Relaxed structures: P63/m Si3N4(10-10) on R-3m Sb2Te3(0001)

3 cells of Si3N4(10-10) on 4 of Sb2Te3(0001), with [1-210] along [10-10]; the film is strained by −1.7% and −2.4% in the plane and +1.6% along its normal. The learned potential PET-MAD placed the film on the substrate, for up to three pairs of terminations. DFT then relaxed up to 6 Å on each side of the interface, with the rest of the substrate held and the rest of the film rigid, and the same atoms of each slab alone.

The interface (72 N, 24 Sb, 54 Si and 36 Te atoms), relaxed in r2SCAN+rVV10:
186
Lattice="0 7.4168 0 -8.5641 0 0 0 0 64" pbc="T T F"
Te -8.559 0 7.597
Te -4.277 0 7.597
Te -6.418 3.709 7.597
Te -2.136 3.709 7.597
Sb -6.419 1.239 9.288
Sb -2.137 1.239 9.288
Sb -8.56 4.948 9.288
Sb -4.278 4.948 9.288
Te -8.562 2.474 11.26
Te -4.28 2.474 11.26
Te -6.421 6.183 11.26
Te -2.139 6.183 11.26
Sb -4.282 0 13.228
Sb 0 0 13.228
Sb -6.423 3.708 13.228
Sb -2.141 3.708 13.228
Te -6.423 1.236 14.929
Te -2.141 1.236 14.929
Te -4.282 4.944 14.929
Te 0 4.944 14.929
Te -4.282 2.472 17.958
Te 0 2.472 17.958
Te -6.423 6.181 17.958
Te -2.141 6.181 17.958
Sb -4.282 0 19.659
Sb 0 0 19.659
Sb -6.423 3.708 19.659
Sb -2.141 3.708 19.659
Te -6.423 1.236 21.633
Te -2.141 1.236 21.633
Te -4.282 4.944 21.633
Te 0 4.944 21.633
Sb -4.282 2.472 23.607
Sb 0 2.472 23.607
Sb -6.423 6.181 23.607
Sb -2.141 6.181 23.607
Te -4.282 0 25.308
Te 0 0 25.308
Te -6.423 3.708 25.308
Te -2.141 3.708 25.308
Te -6.423 1.236 28.337
Te -2.141 1.236 28.337
Te -4.282 4.944 28.337
Te 0 4.944 28.337
Sb -4.282 2.472 30.038
Sb 0 2.472 30.038
Sb -6.423 6.181 30.038
Sb -2.141 6.181 30.038
Te -6.425 3.766 31.923
Te -8.56 7.406 31.95
Te -4.274 7.404 31.952
Te -2.141 3.707 32.127
Sb -6.431 1.498 33.751
Sb -8.37 4.048 34.104
Sb -4.48 4.035 34.105
Sb -2.16 1.367 34.852
Te -2.142 5.975 35.473
Te -6.422 6.014 35.721
Te -8.533 2.196 36.58
Te -4.342 2.197 36.596
Si -7.785 6.227 38.012
Si -5.047 6.227 38.013
Si -2.135 6.224 37.957
N -3.583 7.034 38.389
N -0.685 7.032 38.387
N -6.412 2.299 38.487
N -3.551 2.307 38.515
N -0.718 2.305 38.52
N -6.416 7.021 38.608
N -7.851 4.676 38.679
N -4.979 4.677 38.678
N -2.132 4.699 38.697
Si -6.415 3.811 39.148
Si -3.557 3.871 39.181
Si -0.709 3.868 39.182
Si -3.572 0.945 39.532
Si -0.694 0.944 39.53
Si -6.415 1.035 39.559
N -2.134 0.844 40.484
N -7.856 0.894 40.526
N -4.972 0.897 40.526
N -3.557 3.734 40.904
N -0.707 3.734 40.905
N -6.416 3.76 40.901
Si -7.836 3.68 41.867
Si -4.993 3.682 41.865
Si -2.132 3.679 41.872
Si -7.844 0.735 42.242
Si -4.985 0.735 42.242
Si -2.133 0.727 42.227
N -6.415 7.342 42.729
N -3.557 7.339 42.727
N -0.709 7.338 42.724
N -7.843 2.314 42.911
N -4.987 2.317 42.91
N -2.132 2.307 42.901
N -7.843 5.004 42.962
N -4.985 5.003 42.963
N -2.132 5.002 42.963
Si -6.414 5.797 43.475
Si -3.559 5.797 43.475
Si -0.704 5.797 43.475
Si -7.843 2.544 44.62
Si -4.988 2.544 44.62
Si -2.133 2.544 44.62
N -6.416 3.338 45.137
N -3.561 3.338 45.137
N -0.706 3.338 45.137
N -6.415 6.025 45.184
N -3.56 6.025 45.184
N -0.706 6.025 45.184
N -7.842 1 45.377
N -4.987 1 45.377
N -2.133 1 45.377
Si -6.415 0.185 45.856
Si -3.56 0.185 45.856
Si -0.705 0.185 45.856
Si -6.416 4.665 46.23
Si -3.561 4.665 46.23
Si -0.706 4.665 46.23
N -7.843 4.617 47.195
N -4.988 4.617 47.195
N -2.134 4.617 47.195
N -6.414 0.015 47.581
N -3.559 0.015 47.581
N -0.704 0.015 47.581
Si -7.841 7.385 48.546
Si -4.986 7.385 48.546
Si -2.131 7.385 48.546
Si -7.842 4.447 48.92
Si -4.987 4.447 48.92
Si -2.132 4.447 48.92
N -6.414 3.633 49.4
N -3.56 3.633 49.4
N -0.705 3.633 49.4
N -7.841 1.295 49.639
N -4.986 1.295 49.639
N -2.132 1.295 49.639
N -7.842 6.024 49.591
N -4.987 6.024 49.591
N -2.132 6.024 49.591
Si -6.414 2.088 50.156
Si -3.559 2.088 50.156
Si -0.704 2.088 50.156
Si -7.843 6.252 51.301
Si -4.988 6.252 51.301
Si -2.133 6.252 51.301
N -6.416 7.048 51.794
N -3.561 7.048 51.794
N -0.706 7.048 51.794
N -6.415 2.331 51.874
N -3.56 2.331 51.874
N -0.706 2.331 51.874
N -7.844 4.723 52.088
N -4.989 4.723 52.088
N -2.134 4.723 52.088
Si -6.416 3.906 52.557
Si -3.561 3.906 52.557
Si -0.707 3.906 52.557
Si -6.415 0.945 52.886
Si -3.561 0.945 52.886
Si -0.706 0.945 52.886
N -7.843 0.865 53.839
N -4.988 0.865 53.839
N -2.133 0.865 53.839
N -6.415 3.778 54.301
N -3.56 3.778 54.301
N -0.705 3.778 54.301
Si -7.842 3.458 55.266
Si -4.987 3.458 55.266
Si -2.132 3.458 55.266
Si -7.842 0.808 55.584
Si -4.988 0.808 55.584
Si -2.133 0.808 55.584
N -6.415 7.301 55.997
N -3.561 7.301 55.997
N -0.706 7.301 55.997
Si -6.417 5.71 56.248
Si -3.562 5.71 56.248
Si -0.707 5.71 56.248
N -7.838 2.241 56.33
N -4.984 2.241 56.33
N -2.129 2.241 56.33
N -7.844 4.911 56.348
N -4.989 4.911 56.348
N -2.135 4.911 56.348

The strained slab of P63/m Si3N4(10-10) alone (72 N and 54 Si atoms), relaxed in r2SCAN+rVV10:
126
Lattice="0 7.4168 0 -8.5641 0 0 0 0 32" pbc="T T F"
N -6.434 0.369 6.983
N -3.579 0.369 6.983
N -0.725 0.369 6.983
N -6.429 3.159 7.115
N -3.575 3.159 7.115
N -0.72 3.159 7.115
Si -7.861 7.134 7.543
Si -5.006 7.135 7.544
Si -2.152 7.134 7.542
N -7.862 5.513 7.843
N -5.007 5.514 7.844
N -2.152 5.514 7.843
Si -6.434 1.829 8.005
Si -3.579 1.829 8.005
Si -0.724 1.828 8.005
Si -6.434 4.522 7.997
Si -3.579 4.522 7.997
Si -0.725 4.521 7.997
N -7.862 1.236 8.99
N -5.007 1.235 8.989
N -2.152 1.236 8.99
N -6.437 4.059 9.689
N -3.582 4.058 9.689
N -0.728 4.059 9.689
Si -7.864 3.989 10.602
Si -5.01 3.989 10.602
Si -2.155 3.989 10.602
Si -7.864 1.038 10.784
Si -5.009 1.038 10.784
Si -2.154 1.038 10.784
N -6.436 0.181 11.223
N -3.582 0.181 11.223
N -0.727 0.181 11.223
N -7.865 2.572 11.563
N -5.01 2.572 11.563
N -2.156 2.572 11.563
N -7.865 5.298 11.694
N -5.011 5.298 11.694
N -2.156 5.298 11.694
Si -6.438 6.11 12.129
Si -3.583 6.11 12.129
Si -0.729 6.11 12.129
Si -7.867 2.857 13.274
Si -5.012 2.857 13.274
Si -2.158 2.857 13.274
N -6.44 3.652 13.791
N -3.585 3.652 13.791
N -0.73 3.652 13.791
N -6.439 6.338 13.838
N -3.585 6.338 13.838
N -0.73 6.338 13.838
N -7.866 1.313 14.031
N -5.012 1.313 14.031
N -2.157 1.313 14.031
Si -6.439 0.498 14.511
Si -3.584 0.498 14.511
Si -0.73 0.498 14.511
Si -6.44 4.978 14.884
Si -3.585 4.978 14.884
Si -0.73 4.978 14.884
N -7.867 4.93 15.849
N -5.013 4.93 15.849
N -2.158 4.93 15.849
N -6.438 0.328 16.235
N -3.583 0.328 16.235
N -0.729 0.328 16.235
Si -7.865 0.282 17.2
Si -5.011 0.282 17.2
Si -2.156 0.282 17.2
Si -7.866 4.761 17.574
Si -5.011 4.761 17.574
Si -2.157 4.761 17.574
N -6.439 3.946 18.055
N -3.584 3.946 18.055
N -0.729 3.946 18.055
N -7.866 6.338 18.245
N -5.011 6.338 18.245
N -2.157 6.338 18.245
N -7.865 1.608 18.293
N -5.011 1.608 18.293
N -2.156 1.608 18.293
Si -6.438 2.402 18.81
Si -3.583 2.402 18.81
Si -0.729 2.402 18.81
Si -7.867 6.566 19.955
Si -5.012 6.566 19.955
Si -2.158 6.566 19.955
N -6.44 7.362 20.448
N -3.585 7.362 20.448
N -0.731 7.362 20.448
N -6.439 2.645 20.529
N -3.585 2.645 20.529
N -0.73 2.645 20.529
N -7.868 5.037 20.742
N -5.013 5.037 20.742
N -2.159 5.037 20.742
Si -6.44 4.219 21.211
Si -3.586 4.219 21.211
Si -0.731 4.219 21.211
Si -6.44 1.259 21.54
Si -3.585 1.259 21.54
Si -0.73 1.259 21.54
N -7.867 1.178 22.493
N -5.012 1.178 22.493
N -2.158 1.178 22.493
N -6.439 4.092 22.955
N -3.584 4.092 22.955
N -0.73 4.092 22.955
Si -7.866 3.772 23.92
Si -5.011 3.772 23.92
Si -2.157 3.772 23.92
Si -7.867 1.122 24.238
Si -5.012 1.122 24.238
Si -2.157 1.122 24.238
N -6.44 0.198 24.651
N -3.585 0.198 24.651
N -0.73 0.198 24.651
Si -6.441 6.024 24.903
Si -3.586 6.024 24.903
Si -0.732 6.024 24.903
N -7.863 2.555 24.985
N -5.008 2.555 24.985
N -2.153 2.555 24.985
N -7.868 5.224 25.002
N -5.014 5.224 25.002
N -2.159 5.224 25.002
